Relaxed point defects in NaLi3Cs8As4Ge12 (R3)

Each is one defect in a periodic cell, named by the atoms that it adds and removes. Nearby atoms may have rearranged, and its site needn't be the most stable one. Unless it was free, the lattice is the bulk crystal's, which may come from another functional.

Li in place of one As atom (As7Cs16Ge24Li7Na2, charge -2), relaxed in r2SCAN:
56
Lattice="-6.8556 11.8743 0 6.8556 11.8743 0 -6.8556 3.9581 -11.2031" pbc="T T T"
Cs -6.872 7.912 -9.871
Cs -10.435 13.796 -9.934
Cs -3.52 13.905 -9.788
Cs -6.869 19.759 -9.833
Ge -3.393 9.941 -9.597
As -0.034 15.845 -9.642
Ge -6.944 15.913 -9.566
Ge -3.502 21.673 -9.565
Cs -0.155 11.813 -8.546
Cs -10.238 17.865 -8.479
Cs -3.398 17.802 -8.411
Cs -7.058 12.008 -8.345
Li -3.469 9.922 -6.941
Li -7.012 15.675 -6.869
Li -3.581 22.22 -6.907
Na 1.014 15.385 -6.571
Ge -4.279 24.826 -6.524
Ge -1.241 8.623 -6.304
Ge -9.35 14.814 -6.292
Ge -6.837 18.311 -6.255
Ge -5.552 20.512 -6.281
Ge -2.058 14.665 -6.158
Ge -0.082 18.454 -6.161
As -5.677 8.773 -6.061
Ge -3.304 12.448 -6.111
As -4.625 14.57 -6.089
Ge -1.348 20.715 -6.063
Li -9.203 12.546 -5.141
Cs -3.552 6.081 -4.266
Cs -0.007 11.811 -4.27
Ge 2.894 14.254 -4.259
As -0.009 7.938 -4.241
Cs -3.575 17.768 -4.215
Cs -6.448 11.826 -4.072
Ge -3.295 13.917 -4.054
Ge -0.091 19.849 -4.025
Cs -0.434 3.816 -3.069
Cs -3.27 9.875 -2.762
Cs 3.339 9.927 -2.747
Cs -0.073 15.868 -2.654
Li 3.341 13.795 -1.722
Na -0.037 7.894 -1.476
Li -3.486 13.905 -1.399
Li 0.068 19.827 -1.381
Ge 5.533 12.623 -0.567
Ge -2.278 6.57 -0.461
Ge 2.214 6.592 -0.494
Ge -5.647 12.642 -0.51
Ge -1.314 12.66 -0.463
As 1.199 12.686 -0.455
Ge -2.126 18.589 -0.478
Ge -0.053 22.327 -0.516
Ge -0.025 10.508 -0.432
Ge 3.351 16.235 -0.441
As -3.303 16.368 -0.419
As 2.086 18.4 -0.442

Li in place of one As atom (As7Cs16Ge24Li7Na2, charge -4), loosely relaxed in r2SCAN:
56
Lattice="-6.8556 11.8743 0 6.8556 11.8743 0 -6.8556 3.9581 -11.2031" pbc="T T T"
Li -1.055 14.404 -10.99
Ge -6.148 4.294 -10.086
Cs -6.73 7.953 -9.907
Cs -10.293 13.799 -9.857
Cs -6.864 19.8 -9.91
Ge -3.078 9.902 -9.819
Ge -7.001 15.96 -9.644
Ge -3.421 21.653 -9.62
Cs -4.062 13.684 -9.447
Cs -3.287 17.711 -8.581
Cs -3.382 6.115 -8.458
Cs -6.802 23.729 -8.457
Cs -7.095 11.714 -8.33
Na -0.126 15.712 -7.468
Li -3.475 9.997 -7.175
Li -6.777 15.761 -7.002
Li -3.39 21.805 -6.955
Ge -1.226 8.671 -6.26
Ge -6.831 18.345 -6.255
As -5.608 8.702 -6.187
Ge -5.553 20.523 -6.249
Ge -9.02 14.642 -6.083
Ge 2.161 14.559 -6.07
Ge 0.058 18.354 -6.113
Ge -1.253 20.505 -6.063
As -3.366 24.311 -6.061
Ge -3.415 12.375 -5.891
As -4.722 14.501 -5.883
Ge -2.222 14.603 -5.827
Cs -6.889 11.857 -4.34
Cs -3.538 5.881 -4.22
As 0.023 7.92 -4.201
Cs 0.041 11.943 -4.176
Cs -3.431 17.817 -4.209
Ge 3.464 13.877 -3.986
Ge 0.073 19.814 -4.017
Ge -3.58 13.744 -3.731
Cs -3.225 9.813 -3.009
Cs -6.77 15.947 -2.852
Cs -3.263 21.82 -2.757
Cs -0.277 16.028 -2.562
Li 0.293 20.273 -1.396
Na 0.157 7.904 -1.341
Li 3.742 13.584 -1.328
Ge -5.79 11.028 -1.073
Li -4.751 13.451 -0.953
Ge -0.661 1.022 -0.901
Ge 2.553 6.632 -0.636
Ge -1.334 12.795 -0.559
Ge -2.187 6.542 -0.501
Ge -0.109 10.58 -0.516
As -3.449 16.123 -0.51
Ge 3.406 16.222 -0.482
As 2.143 18.417 -0.452
As 1.267 12.661 -0.431
Ge -1.906 19.391 -0.322

Li in place of one As atom (As7Cs16Ge24Li7Na2, charge -1, atomic moments summing to 0.3 μB), relaxed in r2SCAN:
56
Lattice="-6.8556 11.8743 0 6.8556 11.8743 0 -6.8556 3.9581 -11.2031" pbc="T T T"
Cs -10.395 13.781 -10.047
Cs -6.877 7.918 -9.87
Cs -3.515 13.906 -9.758
Cs -6.872 19.765 -9.838
As -0.041 15.851 -9.662
Ge -3.394 9.915 -9.587
Ge -6.912 15.909 -9.583
Ge -3.505 21.687 -9.607
Cs -6.987 23.697 -8.558
Cs -10.223 17.806 -8.453
Cs -3.407 17.832 -8.436
Cs -7.038 12.003 -8.336
Li -3.656 22.239 -7.034
Li -3.501 9.918 -6.94
Li -6.906 15.794 -6.918
Na 0.8 15.438 -6.699
Ge -4.226 24.989 -6.629
Ge -1.257 8.665 -6.291
Ge -6.855 18.356 -6.255
Ge -5.569 20.546 -6.273
Ge -9.096 14.6 -6.151
Ge -2.086 14.659 -6.153
Ge -0.162 18.52 -6.168
As -5.722 8.812 -6.051
Ge -3.316 12.441 -6.11
As -4.62 14.576 -6.067
Ge -1.396 20.803 -6.024
Li -2.645 24.036 -5.019
Cs 0.032 11.83 -4.261
Cs -3.543 6.128 -4.215
As -0.018 7.962 -4.232
Ge 3.055 14.275 -4.242
Cs -3.581 17.763 -4.227
Cs -6.456 11.869 -4.063
Ge -3.284 13.899 -4.042
Ge -0.122 19.871 -4.016
Cs -0.357 3.856 -3
Cs -3.267 9.915 -2.813
Cs -0.047 15.873 -2.677
Cs 3.339 9.767 -2.588
Li 3.356 13.786 -1.674
Na -0.038 7.892 -1.462
Li -3.472 13.9 -1.391
Li 0.058 19.817 -1.38
Ge 5.544 12.609 -0.577
Ge -2.28 6.566 -0.496
Ge 2.214 6.579 -0.481
Ge -5.635 12.634 -0.517
Ge -1.297 12.662 -0.47
As 1.214 12.694 -0.463
Ge 3.342 16.235 -0.461
As 2.084 18.403 -0.48
Ge -2.122 18.56 -0.462
Ge -0.039 22.317 -0.52
Ge -0.002 10.513 -0.449
As -3.319 16.352 -0.419

Li in place of one As atom (As7Cs16Ge24Li7Na2, charge -3, atomic moments summing to 0.3 μB), loosely relaxed in r2SCAN:
56
Lattice="-6.8556 11.8743 0 6.8556 11.8743 0 -6.8556 3.9581 -11.2031" pbc="T T T"
Li -0.865 14.18 -10.875
Ge -6.283 4.42 -10.121
Cs -10.367 13.842 -9.9
Cs -6.845 19.774 -9.901
Cs -6.725 8.105 -9.847
Ge -3.074 9.856 -9.804
Ge -6.976 15.919 -9.602
Ge -3.419 21.685 -9.619
Cs -4 13.658 -9.465
Cs -3.244 17.735 -8.613
Cs -3.382 6.109 -8.458
Cs -7.107 11.815 -8.383
Cs -6.806 23.608 -8.282
Na -0.117 15.727 -7.46
Li -3.479 9.971 -7.166
Li -6.755 15.761 -6.976
Li -3.392 21.788 -6.94
Ge -1.237 8.633 -6.248
As -5.61 8.709 -6.196
Ge -6.841 18.314 -6.244
Ge -5.558 20.489 -6.225
Ge 2.155 14.542 -6.125
Ge -9.029 14.647 -6.147
Ge 0.059 18.362 -6.131
Ge -1.255 20.51 -6.083
As -3.361 24.304 -6.085
Ge -3.397 12.36 -5.907
As -4.715 14.48 -5.91
Ge -2.217 14.598 -5.852
Cs -6.894 11.854 -4.451
Cs -3.545 5.889 -4.236
As 0.004 7.887 -4.188
Cs -3.448 17.818 -4.237
Cs 0.062 11.915 -4.126
Ge 3.458 13.899 -4.044
Ge 0.074 19.815 -4.044
Ge -3.554 13.752 -3.767
Cs -3.258 9.836 -3
Cs -6.811 15.865 -2.833
Cs -3.156 21.837 -2.665
Cs -0.313 16.049 -2.548
Li 0.327 20.25 -1.451
Na 0.213 7.878 -1.364
Li 3.565 13.752 -1.394
Ge -5.898 11.182 -1.193
Li -4.656 13.506 -0.94
Ge 5.918 12.785 -0.796
Ge 2.634 6.672 -0.633
Ge -2.191 6.612 -0.499
Ge -0.091 10.524 -0.467
Ge -1.284 12.756 -0.528
As -3.473 16.123 -0.536
Ge 3.397 16.302 -0.507
As 1.274 12.616 -0.401
As 2.136 18.478 -0.437
Ge -1.778 19.288 -0.263

Ge in place of one Cs atom (As8Cs15Ge25Li6Na2, charge +1), relaxed in r2SCAN:
56
Lattice="-6.8556 11.8743 0 6.8556 11.8743 0 -6.8556 3.9581 -11.2031" pbc="T T T"
Ge -4.586 10.56 -10.562
Ge -6.73 14.523 -10.509
Cs -6.988 7.778 -9.888
Cs -10.407 13.808 -9.916
As 0.02 15.816 -9.871
Ge -3.42 21.754 -9.754
Cs -3.244 13.919 -9.726
Ge -7.01 16.954 -9.696
Ge -9.282 21.301 -9.733
Cs -3.495 17.893 -8.602
Cs -6.744 23.691 -8.588
Cs -3.645 5.88 -8.495
Ge -7.175 19.633 -8.447
Cs -7.129 11.727 -8.198
Li -3.83 10.039 -7.51
Li -6.759 15.411 -7.501
Na -0.062 15.784 -7.064
Li -3.39 21.896 -7.122
Ge -5.614 20.56 -6.462
As -5.728 8.741 -6.177
Ge -1.387 8.729 -6.23
Ge -8.922 14.57 -6.181
Ge 2.279 14.555 -6.178
Ge -6.802 18.228 -6.214
Ge -0.07 18.43 -6.197
Ge -3.537 12.271 -6.114
Ge -2.266 14.435 -6.094
As -4.756 14.471 -6.075
Ge -1.394 20.541 -6.14
As -3.36 24.277 -6.105
Cs -3.76 5.814 -4.273
As 0.02 7.974 -4.332
Cs -6.888 11.845 -4.284
Cs 0.03 12.138 -4.295
Cs -3.25 17.571 -4.329
Ge 3.527 13.891 -4.084
Ge -0.088 19.836 -4.101
Ge -3.516 13.696 -4.024
Cs -3.514 9.852 -2.946
Cs -6.852 15.787 -2.93
Cs -3.328 21.869 -2.901
Li 0.012 19.756 -1.459
Li 3.401 13.845 -1.436
Li -3.369 13.868 -1.352
Cs -0.083 15.792 -1.276
Na 0.327 8.175 -1.131
Ge -1.238 12.234 -0.665
Ge -5.562 12.59 -0.715
Ge 5.622 12.603 -0.707
Ge -2.405 18.723 -0.655
Ge 0.009 22.288 -0.715
Ge -2.068 6.707 -0.591
Ge 3.55 16.393 -0.633
As -3.627 16.504 -0.568
As 2.283 18.56 -0.632
As 1.28 12.456 -0.488

Ge in place of one Cs atom (As8Cs15Ge25Li6Na2, charge +3), relaxed in r2SCAN:
56
Lattice="-6.8556 11.8743 0 6.8556 11.8743 0 -6.8556 3.9581 -11.2031" pbc="T T T"
Ge -5.888 14.368 -11.034
Ge -3.736 12.213 -10.559
As 0.033 15.913 -9.821
Cs -6.683 19.795 -9.757
Cs -10.425 13.753 -9.744
Cs -7.118 7.834 -9.605
Ge -3.437 9.86 -9.567
Ge -3.464 21.775 -9.582
Ge -7.028 15.956 -9.534
Cs -3.47 16.974 -8.755
Cs -0.241 12.163 -8.49
Cs -3.492 5.912 -8.326
Cs -6.888 11.956 -8.185
Na -0.008 15.936 -7.051
Li -3.461 21.915 -6.964
Li -3.537 9.909 -6.804
Li -6.789 15.872 -6.839
Ge -1.273 8.731 -6.335
Ge -6.779 18.414 -6.229
Ge -5.624 20.635 -6.211
Ge -2.236 14.548 -6.08
Ge 2.228 14.565 -6.109
Ge -8.976 14.692 -6.127
As -5.708 8.831 -6.009
Ge -3.485 12.392 -6.045
Ge 0.021 18.495 -5.97
Ge -1.351 20.634 -6.026
As -3.289 24.347 -6.036
As -4.719 14.565 -5.926
Cs -3.48 17.876 -4.535
Cs 0.032 11.899 -4.391
Cs -3.486 5.991 -4.221
As -0.192 7.995 -4.221
Cs -6.872 11.975 -4.216
Ge 3.505 13.96 -4.023
Ge -3.415 13.81 -3.944
Ge -0.124 19.957 -3.942
Cs -0.066 3.986 -2.867
Cs -3.576 9.889 -2.895
Cs 0.078 15.874 -2.901
Cs -3.311 22.002 -2.825
Na -0.147 8.329 -1.455
Li -3.294 13.729 -1.408
Li 3.445 13.919 -1.42
Li 0.217 19.9 -1.388
Ge 2.1 6.376 -0.736
Ge -5.517 12.73 -0.657
Ge 5.694 12.744 -0.653
Ge -1.205 12.19 -0.579
As 1.183 12.734 -0.592
Ge 0.114 22.398 -0.631
Ge -2.176 6.61 -0.493
As 2.193 18.545 -0.462
Ge -2.054 18.578 -0.54
Ge 3.375 16.322 -0.398
As -3.201 16.379 -0.391

Ge in place of one Cs atom (As8Cs15Ge25Li6Na2, charge -1), relaxed in r2SCAN:
56
Lattice="-6.8556 11.8743 0 6.8556 11.8743 0 -6.8556 3.9581 -11.2031" pbc="T T T"
Ge -4.156 11.756 -10.867
Cs -10.379 13.904 -9.788
As 0.128 15.995 -9.83
Cs -7.186 7.829 -9.656
Cs -6.584 19.704 -9.681
Ge -7.016 15.983 -9.623
Ge -3.442 21.854 -9.563
Cs -3.458 15.058 -9.462
Ge -3.504 9.892 -9.376
Cs -3.404 6.099 -8.364
Cs -0.157 12.007 -8.329
Cs -6.817 12.116 -8.28
Na -0.041 16.009 -7.053
Li -6.776 15.996 -6.99
Li -3.425 21.934 -6.918
Li -3.478 9.95 -6.788
Ge -6.944 18.523 -6.204
Ge -5.674 20.716 -6.182
Ge -1.326 8.822 -6.047
Ge -3.492 12.403 -5.967
As -4.702 14.581 -5.985
Ge 2.232 14.663 -6.043
Ge -8.954 14.751 -6.044
Ge 0.129 18.603 -6.012
Ge -1.207 20.739 -6.012
As -3.313 24.422 -6.025
Ge -2.184 14.538 -5.949
As -5.578 8.914 -5.801
Cs -3.46 17.939 -5.3
Cs -6.909 11.977 -4.2
Cs -3.481 6.03 -4.129
As 0.032 7.998 -4.103
Cs 0.049 11.953 -4.127
Ge 3.499 13.989 -3.962
Ge -3.494 13.884 -3.904
Ge -0.116 19.919 -3.883
Cs -6.775 15.932 -2.881
Cs 3.432 9.916 -2.669
Cs -3.355 9.962 -2.728
Cs -0.255 16.012 -2.689
Ge -3.958 18.145 -1.662
Na 0.291 7.859 -1.309
Li 3.355 13.947 -1.304
Li -3.403 13.998 -1.32
Li 0.124 19.897 -1.274
Ge -5.519 12.689 -0.721
Ge 5.678 12.77 -0.656
Ge -0.011 22.417 -0.627
Ge -0.013 10.554 -0.464
Ge -1.396 12.687 -0.511
As 1.107 12.797 -0.478
Ge -2.145 6.736 -0.419
Ge 3.408 16.444 -0.432
As 2.213 18.633 -0.438
As -3.3 16.296 -0.133
Ge -1.888 18.422 -0.144

Ge in place of one Cs atom (As8Cs15Ge25Li6Na2, charge -3), relaxed in r2SCAN:
56
Lattice="-6.8556 11.8743 0 6.8556 11.8743 0 -6.8556 3.9581 -11.2031" pbc="T T T"
As -8.951 20.039 -10.93
Ge -7.72 14.75 -10.448
Ge -6.596 18.941 -10.093
Cs -6.86 7.958 -9.862
As -0.074 16.034 -9.825
Ge -5.89 16.347 -9.785
Ge -3.205 21.855 -9.771
Ge -3.529 9.956 -9.74
Cs -3.164 13.764 -9.643
Cs -10.968 13.603 -9.509
Cs -6.845 22.343 -8.982
Cs -10.13 17.679 -8.593
Cs -3.303 18.238 -8.401
Cs -6.843 11.819 -8.336
Ge -6.85 18.473 -7.405
Li -6.844 15.779 -7.251
Li -3.345 9.934 -7.036
Na -0.052 15.794 -7.049
Li -3.492 21.856 -7.035
Ge -1.237 8.513 -6.215
Ge -5.592 20.37 -6.197
As -5.586 8.782 -6.06
Ge 0.023 18.487 -6.09
Ge -1.244 20.654 -6.074
Ge -8.996 14.549 -5.997
As -4.819 14.493 -5.993
As -3.438 24.273 -5.972
Ge -2.325 14.582 -5.913
Ge 2.202 14.569 -5.875
Ge -3.522 12.357 -5.842
Cs -0.039 11.75 -4.544
Cs -3.662 17.767 -4.387
Cs -3.444 6.084 -4.334
Cs -6.904 11.881 -4.209
As -0.019 7.845 -4.123
Ge 0.002 19.896 -3.996
Ge 3.489 13.776 -3.845
Ge -3.613 13.913 -3.829
Cs -0.251 4.073 -2.975
Cs -3.321 21.631 -2.975
Cs 0.036 16.036 -2.658
Cs -3.233 10.122 -2.476
Na 0.341 8.372 -1.264
Li -3.861 14.977 -1.287
Li -0.001 19.895 -1.291
As 0.999 11.272 -0.888
Ge 2.218 5.973 -0.794
Li 2.504 13.611 -0.785
Ge -2.021 6.758 -0.707
Ge -5.719 12.885 -0.685
Ge -0.052 22.512 -0.668
Ge 5.408 12.761 -0.623
Ge 3.465 16.434 -0.617
Ge -2.236 18.529 -0.601
As 2.314 18.654 -0.557
Ge -0.863 13.048 -0.457

Ge in place of one Cs atom (As8Cs15Ge25Li6Na2, charge -2, atomic moments summing to 0.4 μB), relaxed in r2SCAN:
56
Lattice="-6.8556 11.8743 0 6.8556 11.8743 0 -6.8556 3.9581 -11.2031" pbc="T T T"
Ge -4.117 11.731 -10.732
Cs -10.38 13.919 -9.784
As 0.159 15.996 -9.829
Cs -6.631 19.764 -9.723
Cs -7.163 7.835 -9.61
Ge -7.004 15.987 -9.639
Ge -3.224 9.686 -9.525
Cs -3.438 15.03 -9.48
Ge -3.408 21.878 -9.548
Cs -3.408 6.12 -8.432
Cs -0.273 12.008 -8.411
Cs -6.795 12.106 -8.309
Li -6.775 16.023 -6.994
Na -0.026 15.994 -7.044
Li -3.516 9.962 -6.948
Li -3.441 21.944 -6.898
Ge -6.981 18.556 -6.208
Ge -5.716 20.752 -6.188
Ge -1.373 8.852 -6.075
Ge -3.505 12.402 -6.004
As -4.706 14.589 -5.986
Ge 2.263 14.67 -6.038
Ge -8.923 14.758 -6.037
Ge 0.098 18.586 -5.967
Ge -1.217 20.733 -5.978
As -3.281 24.429 -6.017
As -5.58 8.895 -5.861
Ge -2.189 14.539 -5.949
Cs -3.519 17.963 -5.268
Cs -6.902 11.971 -4.19
Cs -3.48 5.998 -4.12
As -0.019 8.042 -4.107
Cs 0.098 11.987 -4.143
Ge 3.53 13.998 -3.955
Ge -3.495 13.844 -3.918
Ge -0.06 19.962 -3.865
Cs -3.332 9.955 -2.759
Cs -6.674 15.926 -2.78
Cs 3.471 9.801 -2.572
Cs -0.526 16.116 -2.566
Ge -3.896 18.077 -1.596
Na 0.407 7.815 -1.302
Li -3.428 13.91 -1.308
Li 3.373 13.97 -1.291
Li 0.197 19.933 -1.257
Ge -5.511 12.597 -0.755
Ge 5.698 12.775 -0.65
Ge -0.08 22.378 -0.589
Ge 0.049 10.561 -0.486
Ge -1.374 12.66 -0.545
As 1.118 12.836 -0.481
Ge -2.092 6.764 -0.398
Ge 3.457 16.469 -0.414
As 2.262 18.657 -0.428
As -3.834 16.076 -0.153
Ge -1.89 18.782 -0.191

Ge in place of one Na atom (As8Cs16Ge25Li6Na, charge +1), relaxed in r2SCAN:
56
Lattice="-6.8556 11.8743 0 6.8556 11.8743 0 -6.8556 3.9581 -11.2031" pbc="T T T"
Cs -6.882 7.802 -9.852
Cs -10.423 13.816 -9.877
Cs -3.468 13.868 -9.897
Cs -6.889 19.76 -9.855
As -0.135 15.675 -9.84
Ge -3.37 9.903 -9.59
Ge -6.925 15.87 -9.582
Ge -3.456 21.68 -9.575
Cs -6.884 11.853 -8.565
Cs -6.871 23.678 -8.455
Cs -10.248 17.839 -8.44
Cs -3.49 17.816 -8.444
Ge 0.095 15.946 -7.099
Li -3.498 9.856 -6.967
Li -6.733 15.802 -6.973
Li -3.455 21.872 -6.959
Ge -1.27 8.648 -6.268
Ge -6.891 18.327 -6.259
Ge -5.594 20.503 -6.278
As -5.64 8.439 -6.168
Ge -3.311 12.447 -6.167
Ge -9.015 14.624 -6.155
As -4.371 14.72 -6.191
As -3.626 24.444 -6.191
Ge -1.3 20.483 -6.138
Ge -1.859 14.492 -5.983
Ge 2.209 14.845 -5.874
Ge -0.205 18.251 -5.817
Cs -6.924 11.861 -4.443
As -0.014 7.916 -4.231
Cs 0.039 11.766 -4.163
Cs -3.566 17.815 -4.167
Cs -3.442 6.032 -4.148
Ge 3.533 13.801 -4.001
Ge -3.352 13.888 -4.038
Ge -0.024 19.967 -3.973
Cs -0.018 3.947 -2.789
Cs -3.436 9.936 -2.807
Cs 3.384 9.854 -2.78
Cs -0.005 15.83 -2.664
Na -0.011 7.908 -1.496
Li 3.342 13.803 -1.343
Li -3.437 13.914 -1.342
Li 0.068 19.724 -1.339
Ge -0.011 22.275 -0.818
Ge 5.572 12.567 -0.743
Ge -5.619 12.588 -0.593
Ge -2.253 6.638 -0.452
Ge 2.21 6.572 -0.465
Ge 0.004 10.489 -0.455
Ge -1.332 12.614 -0.455
Ge 3.425 16.284 -0.454
Ge -2.126 18.567 -0.473
As 1.178 12.69 -0.437
As -3.312 16.353 -0.425
As 2.109 18.407 -0.416

Ge in place of one Na atom (As8Cs16Ge25Li6Na, charge +3), relaxed in r2SCAN:
56
Lattice="-6.8556 11.8743 0 6.8556 11.8743 0 -6.8556 3.9581 -11.2031" pbc="T T T"
Cs -6.855 7.813 -9.851
Cs -10.374 13.806 -9.895
Cs -3.47 13.887 -9.916
Cs -6.879 19.758 -9.837
As -0.067 15.719 -9.725
Ge -3.333 9.891 -9.607
Ge -6.94 15.883 -9.577
Ge -3.457 21.668 -9.597
Cs -6.87 11.864 -8.608
Cs -3.553 17.836 -8.472
Cs -10.195 17.874 -8.467
Cs -6.84 23.613 -8.488
Ge 0.056 15.895 -7.054
Li -3.485 9.814 -6.985
Li -6.73 15.832 -6.971
Li -3.502 21.903 -6.985
Ge -1.268 8.653 -6.254
Ge -5.593 20.508 -6.267
As -5.659 8.397 -6.164
Ge -3.331 12.455 -6.233
Ge -9.052 14.645 -6.198
As -4.308 14.746 -6.237
Ge -6.88 18.336 -6.236
Ge -1.305 20.47 -6.225
As -3.686 24.484 -6.211
Ge -1.765 14.369 -6
Ge 2.216 14.958 -5.928
Ge -0.364 18.204 -5.946
Cs -6.935 11.851 -4.418
As -0.012 7.938 -4.218
Cs -3.363 6.046 -4.138
Cs 0.03 11.708 -4.129
Ge -3.324 13.991 -4.072
Cs -3.641 17.863 -4.147
Ge 3.393 13.808 -4.025
Ge 0.005 19.763 -4.021
Cs 3.352 9.832 -2.754
Cs -3.358 9.908 -2.789
Cs -0.048 3.986 -2.744
Cs -0.005 15.817 -2.601
Na 0.004 7.928 -1.495
Li 3.347 13.795 -1.326
Li -3.426 13.913 -1.335
Li 0.062 19.728 -1.337
Ge 0.009 22.265 -0.656
Ge 5.588 12.595 -0.59
Ge -2.253 6.661 -0.456
Ge -5.588 12.593 -0.529
Ge -1.317 12.642 -0.465
Ge 3.433 16.276 -0.455
As -3.308 16.375 -0.499
As 2.121 18.399 -0.468
Ge -2.14 18.584 -0.49
Ge 2.164 6.547 -0.417
Ge -0.005 10.491 -0.422
As 1.181 12.687 -0.436

Ge in place of one Na atom (As8Cs16Ge25Li6Na, charge -1, atomic moments summing to 0.9 μB), loosely relaxed in r2SCAN:
56
Lattice="-6.8556 11.8743 0 6.8556 11.8743 0 -6.8556 3.9581 -11.2031" pbc="T T T"
Cs -6.899 19.752 -9.873
Cs -6.904 7.849 -9.809
Cs -10.385 13.746 -9.848
Cs -3.481 13.863 -9.835
Ge -3.514 21.668 -9.68
Ge -3.361 9.893 -9.592
As -0.009 15.802 -9.596
Ge -6.921 15.882 -9.595
Cs -0.052 11.903 -8.472
Cs -10.314 17.763 -8.47
Cs -6.883 11.874 -8.406
Cs -3.451 17.738 -8.437
Li -3.641 21.81 -7.084
Li -3.536 9.95 -6.937
Li -6.797 15.703 -6.936
Ge 0.63 16.256 -6.412
Ge -1.371 8.576 -6.287
Ge 2.197 14.159 -6.258
Ge -1.975 14.746 -6.295
Ge -6.991 18.256 -6.263
Ge -5.694 20.427 -6.287
Ge -0.396 18.56 -6.173
As -5.753 8.744 -6.136
Ge -3.253 12.47 -6.149
Ge -8.995 14.472 -6.149
As -4.581 14.572 -6.135
Ge -1.417 20.928 -5.995
As -3.003 23.968 -5.927
Cs -3.561 5.942 -4.304
Cs 0.036 11.767 -4.28
As -0.112 7.863 -4.238
Cs -6.637 12.01 -4.15
Cs -3.563 17.816 -4.234
Ge 3.443 13.775 -4.073
Ge -3.179 13.993 -4.138
Ge -0.118 19.919 -4.037
Cs -0.098 3.938 -2.823
Cs -3.436 9.91 -2.828
Cs -0.003 15.817 -2.787
Cs 3.48 9.956 -2.736
Na 0.016 7.917 -1.489
Li -3.453 13.889 -1.46
Li 3.413 13.766 -1.419
Li 0.024 19.806 -1.392
Ge 2.198 6.541 -0.463
Ge -2.28 6.604 -0.544
Ge -0.005 10.496 -0.467
Ge -5.583 12.595 -0.465
Ge -1.313 12.637 -0.479
Ge 5.608 12.585 -0.514
As 1.202 12.679 -0.457
Ge 3.375 16.257 -0.546
As 2.077 18.392 -0.544
Ge -2.141 18.561 -0.493
Ge -0.004 22.299 -0.543
As -3.307 16.333 -0.426

Ge in place of one Na atom (As8Cs16Ge25Li6Na, charge -3), loosely relaxed in r2SCAN:
56
Lattice="-6.8556 11.8743 0 6.8556 11.8743 0 -6.8556 3.9581 -11.2031" pbc="T T T"
Cs -6.927 19.757 -9.937
Cs -6.889 7.831 -9.797
Cs -10.401 13.752 -9.778
Cs -3.479 13.953 -9.705
Ge -3.526 21.682 -9.704
Ge -3.345 9.934 -9.555
Ge -6.916 15.906 -9.61
As -0.039 15.8 -9.381
Cs -3.421 17.827 -8.476
Cs -3.558 5.812 -8.353
Cs -0.011 12.014 -8.419
Cs -6.853 11.876 -8.298
Li -3.568 21.82 -7.071
Li -6.658 15.685 -6.952
Li -3.462 10.113 -6.854
Ge 0.503 16.049 -6.52
Ge -5.714 20.473 -6.383
Ge -1.39 8.559 -6.328
Ge -2.033 15.176 -6.34
Ge -6.964 18.264 -6.307
Ge -2.922 12.701 -6.161
Ge 2.213 14.269 -6.154
Ge -8.973 14.492 -6.171
As -5.696 8.688 -6.13
Ge -0.242 18.396 -6.095
Ge -1.377 20.752 -6.073
As -5.014 14.046 -5.953
As -2.95 23.957 -5.939
Cs -3.574 5.856 -4.318
As -0.067 7.897 -4.295
Cs 0.111 11.818 -4.302
Cs -3.56 17.911 -4.33
Ge -3.256 14.183 -4.176
Ge 3.54 13.742 -4.055
Cs -6.799 11.74 -4.037
Ge -0.1 19.875 -4.029
Cs -3.434 10.005 -2.86
Cs -6.824 15.615 -2.943
Cs -0.04 15.811 -2.884
Cs 3.534 9.963 -2.72
Na 0.016 7.898 -1.532
Li -3.479 13.866 -1.465
Li 3.484 13.759 -1.439
Li 0.039 19.877 -1.413
Ge -2.279 6.631 -0.556
Ge 3.391 16.277 -0.579
As 2.079 18.405 -0.578
Ge -0.023 10.493 -0.468
Ge -1.322 12.642 -0.495
Ge 5.607 12.566 -0.506
As 1.199 12.674 -0.498
Ge -2.117 18.555 -0.477
Ge -0.073 22.296 -0.531
Ge 2.22 6.599 -0.43
As -3.347 16.351 -0.383
Ge -5.601 12.543 -0.332

Ge in place of one Na atom (As8Cs16Ge25Li6Na, charge +2, atomic moments summing to 0.5 μB), relaxed in r2SCAN:
56
Lattice="-6.8556 11.8743 0 6.8556 11.8743 0 -6.8556 3.9581 -11.2031" pbc="T T T"
Cs -6.859 7.823 -9.858
Cs -10.392 13.804 -9.892
Cs -3.498 13.855 -9.919
As -0.15 15.664 -9.787
Cs -6.891 19.76 -9.84
Ge -3.365 9.903 -9.594
Ge -6.937 15.873 -9.582
Ge -3.455 21.672 -9.581
Cs -6.882 11.855 -8.606
Cs -3.532 17.825 -8.462
Cs -10.208 17.867 -8.453
Cs -6.861 23.627 -8.472
Ge 0.088 15.93 -7.084
Li -3.482 9.849 -6.975
Li -6.728 15.813 -6.973
Li -3.475 21.879 -6.966
Ge -1.267 8.646 -6.258
Ge -5.594 20.504 -6.266
As -5.642 8.443 -6.16
Ge -3.288 12.47 -6.208
Ge -9.046 14.646 -6.184
As -4.331 14.746 -6.214
Ge -6.885 18.327 -6.242
Ge -1.304 20.461 -6.18
As -3.657 24.463 -6.205
Ge -1.806 14.467 -5.992
Ge 2.2 14.893 -5.906
Ge -0.246 18.234 -5.891
Cs -6.924 11.859 -4.45
As -0.015 7.922 -4.22
Cs -3.4 6.039 -4.135
Cs 0.033 11.734 -4.142
Ge -3.324 13.943 -4.054
Cs -3.595 17.843 -4.15
Ge 3.463 13.81 -4.016
Ge -0.004 19.866 -3.991
Cs -0.029 3.99 -2.766
Cs 3.351 9.831 -2.764
Cs -3.38 9.915 -2.798
Cs -0.009 15.828 -2.608
Na -0.008 7.913 -1.493
Li 3.331 13.803 -1.336
Li -3.432 13.915 -1.333
Li 0.058 19.713 -1.33
Ge 0.008 22.27 -0.761
Ge 5.574 12.588 -0.673
Ge -2.252 6.64 -0.457
Ge 2.193 6.558 -0.461
Ge -5.612 12.587 -0.544
Ge -1.333 12.61 -0.462
Ge 3.429 16.28 -0.453
Ge -2.143 18.574 -0.481
Ge 0.008 10.488 -0.449
As 1.174 12.693 -0.431
As -3.31 16.353 -0.432
As 2.114 18.408 -0.425
